Relaxed structures from a DFT study of AlH2(CH3) adsorbed on Al/Sc-terminated Al3Sc(111)

They can include metastable forms and reference structures, such as a clean host or a free molecule. Learned potentials proposed many of the starting structures, and made any amorphous part.

A slab (Al49CH5Sc16), relaxed in rev-vdW-DF2 with the first 32 atoms held:
71
Lattice="11.5808 0 0 -5.7904 10.0292 0 0 0 25" pbc="T T F"
Sc 0 0 6
Al 2.895 0 6
Sc 5.79 0 6
Al 8.686 0 6
Al -1.448 2.507 6
Al 1.448 2.507 6
Al 4.343 2.507 6
Al 7.238 2.507 6
Sc -2.895 5.015 6
Al 0 5.015 6
Sc 2.895 5.015 6
Al 5.79 5.015 6
Al -4.343 7.522 6
Al -1.448 7.522 6
Al 1.448 7.522 6
Al 4.343 7.522 6
Al 1.448 0.836 8.364
Al 4.343 0.836 8.364
Al 7.238 0.836 8.364
Al 10.133 0.836 8.364
Sc 0 3.343 8.364
Al 2.895 3.343 8.364
Sc 5.79 3.343 8.364
Al 8.686 3.343 8.364
Al -1.448 5.85 8.364
Al 1.448 5.85 8.364
Al 4.343 5.85 8.364
Al 7.238 5.85 8.364
Sc -2.895 8.358 8.364
Al 0 8.358 8.364
Sc 2.895 8.358 8.364
Al 5.79 8.358 8.364
Sc 2.892 1.668 10.718
Al -1.437 4.194 10.733
Sc -0.005 6.689 10.727
Sc 5.792 6.683 10.717
Al 1.457 9.183 10.748
Al 0.01 1.683 10.75
Al 5.791 1.704 10.768
Sc 8.701 1.69 10.775
Al 1.412 4.16 10.771
Al 4.37 4.16 10.768
Al 7.208 4.165 10.756
Al -2.903 6.727 10.763
Al 2.892 6.713 10.771
Al -4.327 9.176 10.759
Al -1.482 9.18 10.767
Al 4.314 9.179 10.778
Sc 8.67 5.019 13.039
Sc 2.889 5.001 13.055
Sc -0.01 10.018 13.062
Sc 5.787 10.007 13.092
Al 1.43 2.519 13.191
Al 7.178 2.518 13.198
Al -0.02 4.99 13.219
Al 5.775 4.978 13.245
Al -4.319 7.527 13.235
Al 1.46 7.521 13.243
Al 2.869 9.944 13.161
Al -2.887 9.983 13.225
Al 4.349 2.513 13.255
Al -1.426 2.558 13.325
Al -1.468 7.524 13.262
Al 4.332 7.478 13.252
H 0.021 0.227 15.11
H 9.872 2.366 15.068
Al 9.996 0.631 15.373
C 9.245 0.258 17.144
H 8.222 0.652 17.236
H 3.418 9.202 17.322
H 9.857 0.713 17.937

A slab (Al49CH5Sc16), relaxed in rev-vdW-DF2 with the first 32 atoms held:
71
Lattice="11.5808 0 0 -5.7904 10.0292 0 0 0 25" pbc="T T F"
Sc 0 0 6
Al 2.895 0 6
Sc 5.79 0 6
Al 8.686 0 6
Al -1.448 2.507 6
Al 1.448 2.507 6
Al 4.343 2.507 6
Al 7.238 2.507 6
Sc -2.895 5.015 6
Al 0 5.015 6
Sc 2.895 5.015 6
Al 5.79 5.015 6
Al -4.343 7.522 6
Al -1.448 7.522 6
Al 1.448 7.522 6
Al 4.343 7.522 6
Al 1.448 0.836 8.364
Al 4.343 0.836 8.364
Al 7.238 0.836 8.364
Al 10.133 0.836 8.364
Sc 0 3.343 8.364
Al 2.895 3.343 8.364
Sc 5.79 3.343 8.364
Al 8.686 3.343 8.364
Al -1.448 5.85 8.364
Al 1.448 5.85 8.364
Al 4.343 5.85 8.364
Al 7.238 5.85 8.364
Sc -2.895 8.358 8.364
Al 0 8.358 8.364
Sc 2.895 8.358 8.364
Al 5.79 8.358 8.364
Sc 2.894 1.671 10.722
Sc 8.68 1.673 10.719
Al 7.212 4.191 10.742
Sc -0.005 6.679 10.717
Sc 5.789 6.701 10.722
Al 4.332 9.181 10.734
Al -0.002 1.702 10.767
Al 5.79 1.71 10.799
Al -1.429 4.163 10.768
Al 1.418 4.158 10.763
Al 4.364 4.185 10.752
Al -2.894 6.73 10.775
Al 2.887 6.732 10.779
Al -4.312 9.182 10.762
Al -1.451 9.186 10.776
Al 1.465 9.182 10.78
Sc 5.786 10.02 13.048
Sc 2.885 5.012 13.053
Sc 8.678 5.018 13.059
Sc 5.822 0.019 13.165
Al -1.446 2.508 13.225
Al 4.261 2.542 13.179
Al 7.253 2.588 13.168
Al 5.768 5.004 13.228
Al 1.462 7.49 13.242
Al 2.947 9.932 13.162
Al -2.929 9.989 13.203
Al 1.413 2.511 13.253
Al -0.018 4.984 13.271
Al -4.322 7.536 13.258
Al -1.469 7.518 13.258
Al 4.329 7.512 13.268
H 7.437 0.801 14.099
H -0.158 10.017 15.198
Al 5.531 1.667 15.319
H 5.752 3.583 17.015
C 5.736 2.486 17.082
H 6.673 2.154 17.556
H 4.904 2.195 17.742

A slab (Al49CH5Sc16), relaxed in rev-vdW-DF2 with the first 32 atoms held:
71
Lattice="11.5808 0 0 -5.7904 10.0292 0 0 0 25" pbc="T T F"
Sc 0 0 6
Al 2.895 0 6
Sc 5.79 0 6
Al 8.686 0 6
Al -1.448 2.507 6
Al 1.448 2.507 6
Al 4.343 2.507 6
Al 7.238 2.507 6
Sc -2.895 5.015 6
Al 0 5.015 6
Sc 2.895 5.015 6
Al 5.79 5.015 6
Al -4.343 7.522 6
Al -1.448 7.522 6
Al 1.448 7.522 6
Al 4.343 7.522 6
Al 1.448 0.836 8.364
Al 4.343 0.836 8.364
Al 7.238 0.836 8.364
Al 10.133 0.836 8.364
Sc 0 3.343 8.364
Al 2.895 3.343 8.364
Sc 5.79 3.343 8.364
Al 8.686 3.343 8.364
Al -1.448 5.85 8.364
Al 1.448 5.85 8.364
Al 4.343 5.85 8.364
Al 7.238 5.85 8.364
Sc -2.895 8.358 8.364
Al 0 8.358 8.364
Sc 2.895 8.358 8.364
Al 5.79 8.358 8.364
Sc 2.898 1.678 10.713
Sc 8.677 1.681 10.702
Al -1.432 4.179 10.738
Sc -0.006 6.685 10.718
Sc 5.79 6.689 10.719
Al 1.446 9.181 10.735
Al -0.008 1.692 10.798
Al 5.788 1.708 10.768
Al 1.415 4.157 10.779
Al 4.369 4.167 10.762
Al 7.212 4.168 10.765
Al -2.888 6.714 10.752
Al 2.884 6.714 10.761
Al -4.336 9.195 10.792
Al -1.488 9.178 10.775
Al 4.306 9.184 10.816
Sc 5.798 -0.001 13.051
Sc -2.879 5.005 13.055
Sc 2.903 5.01 13.056
Sc 11.559 0.004 13.19
Al 7.243 2.509 13.23
Al -1.409 2.584 13.189
Al 5.798 5.002 13.226
Al -4.251 7.506 13.162
Al -1.441 7.534 13.244
Al 1.459 7.524 13.244
Al 4.291 7.493 13.227
Al 2.831 9.99 13.183
Al 2.927 -0.001 13.251
Al 1.465 2.533 13.252
Al 4.378 2.525 13.264
Al 0.013 4.999 13.263
H 9.98 0.938 14.049
H -5.65 9.954 15.212
Al 5.916 8.273 15.302
H 5.943 6.366 17.03
C 5.985 7.463 17.084
H 6.916 7.746 17.6
H 5.14 7.81 17.699

A slab (Al49CH5Sc16), relaxed in rev-vdW-DF2 with the first 32 atoms held:
71
Lattice="11.5808 0 0 -5.7904 10.0292 0 0 0 25" pbc="T T F"
Sc 0 0 6
Al 2.895 0 6
Sc 5.79 0 6
Al 8.686 0 6
Al -1.448 2.507 6
Al 1.448 2.507 6
Al 4.343 2.507 6
Al 7.238 2.507 6
Sc -2.895 5.015 6
Al 0 5.015 6
Sc 2.895 5.015 6
Al 5.79 5.015 6
Al -4.343 7.522 6
Al -1.448 7.522 6
Al 1.448 7.522 6
Al 4.343 7.522 6
Al 1.448 0.836 8.364
Al 4.343 0.836 8.364
Al 7.238 0.836 8.364
Al 10.133 0.836 8.364
Sc 0 3.343 8.364
Al 2.895 3.343 8.364
Sc 5.79 3.343 8.364
Al 8.686 3.343 8.364
Al -1.448 5.85 8.364
Al 1.448 5.85 8.364
Al 4.343 5.85 8.364
Al 7.238 5.85 8.364
Sc -2.895 8.358 8.364
Al 0 8.358 8.364
Sc 2.895 8.358 8.364
Al 5.79 8.358 8.364
Sc 2.896 1.675 10.724
Sc 8.679 1.674 10.722
Al -2.877 6.687 10.718
Sc -0.004 6.682 10.723
Sc 5.788 6.696 10.729
Al -0.004 1.678 10.773
Al 5.787 1.706 10.766
Al -1.415 4.152 10.764
Al 1.417 4.164 10.767
Al 4.368 4.169 10.771
Al 7.205 4.167 10.767
Al 2.882 6.709 10.751
Al -4.307 9.179 10.8
Al -1.463 9.173 10.759
Al 1.48 9.175 10.77
Al 4.318 9.188 10.774
Sc 5.805 0.009 13.05
Sc -2.885 5.014 13.044
Sc 2.887 5.023 13.057
Al -4.267 7.458 13.119
Al 2.965 0.052 13.204
Al -1.437 2.538 13.235
Al 1.428 2.563 13.184
Al -1.454 7.541 13.234
Al 4.233 7.515 13.161
Al 2.872 10.009 13.247
Sc 5.801 9.998 13.155
Al 4.371 2.535 13.263
Al 7.229 2.526 13.27
Al -0.011 4.99 13.256
Al 5.791 5.017 13.254
Al 1.442 7.543 13.261
H 6.128 8.292 14.287
H 0.043 0.292 15.177
Al -4.299 9.463 15.332
H -2.856 8.136 16.988
C -3.731 8.795 17.078
H -4.542 8.229 17.562
H -3.46 9.631 17.741

A slab (Al49CH5Sc16), relaxed in rev-vdW-DF2 with the first 32 atoms held:
71
Lattice="11.5808 0 0 -5.7904 10.0292 0 0 0 25" pbc="T T F"
Sc 0 0 6
Al 2.895 0 6
Sc 5.79 0 6
Al 8.686 0 6
Al -1.448 2.507 6
Al 1.448 2.507 6
Al 4.343 2.507 6
Al 7.238 2.507 6
Sc -2.895 5.015 6
Al 0 5.015 6
Sc 2.895 5.015 6
Al 5.79 5.015 6
Al -4.343 7.522 6
Al -1.448 7.522 6
Al 1.448 7.522 6
Al 4.343 7.522 6
Al 1.448 0.836 8.364
Al 4.343 0.836 8.364
Al 7.238 0.836 8.364
Al 10.133 0.836 8.364
Sc 0 3.343 8.364
Al 2.895 3.343 8.364
Sc 5.79 3.343 8.364
Al 8.686 3.343 8.364
Al -1.448 5.85 8.364
Al 1.448 5.85 8.364
Al 4.343 5.85 8.364
Al 7.238 5.85 8.364
Sc -2.895 8.358 8.364
Al 0 8.358 8.364
Sc 2.895 8.358 8.364
Al 5.79 8.358 8.364
Sc 2.897 1.679 10.707
Sc 8.678 1.675 10.711
Al -1.457 4.165 10.745
Al 1.455 4.167 10.741
Al -2.928 6.678 10.728
Al 2.909 6.686 10.742
Sc 5.785 6.681 10.706
Al -1.457 9.226 10.728
Al 1.455 9.207 10.746
Al -0.005 1.724 10.774
Al 5.786 1.688 10.8
Al 4.365 4.166 10.795
Al 7.221 4.175 10.8
Sc -0.016 6.695 10.768
Al -4.325 9.183 10.769
Al 4.295 9.172 10.774
Sc 11.555 0.015 13.041
Al -1.697 7.667 13.027
Al 0.047 4.745 13.052
Sc 2.883 5.021 13.125
Sc -2.834 5.073 13.133
Al 1.703 7.615 13.056
Sc -0.02 9.949 13.132
Al 2.815 0.049 13.236
Al 7.155 7.566 13.236
Al 8.695 0.035 13.285
Al 1.469 2.455 13.286
Al 4.369 2.511 13.263
Al 7.217 2.52 13.256
Al 10.107 2.481 13.285
Al 5.801 4.991 13.263
Al 4.398 7.529 13.286
H -0.617 8.328 14.345
H -1.741 6.405 14.35
Al 0.103 6.617 14.938
C -0.045 6.693 16.894
H -0.887 7.337 17.193
H -0.215 5.687 17.307
H 0.877 7.098 17.338
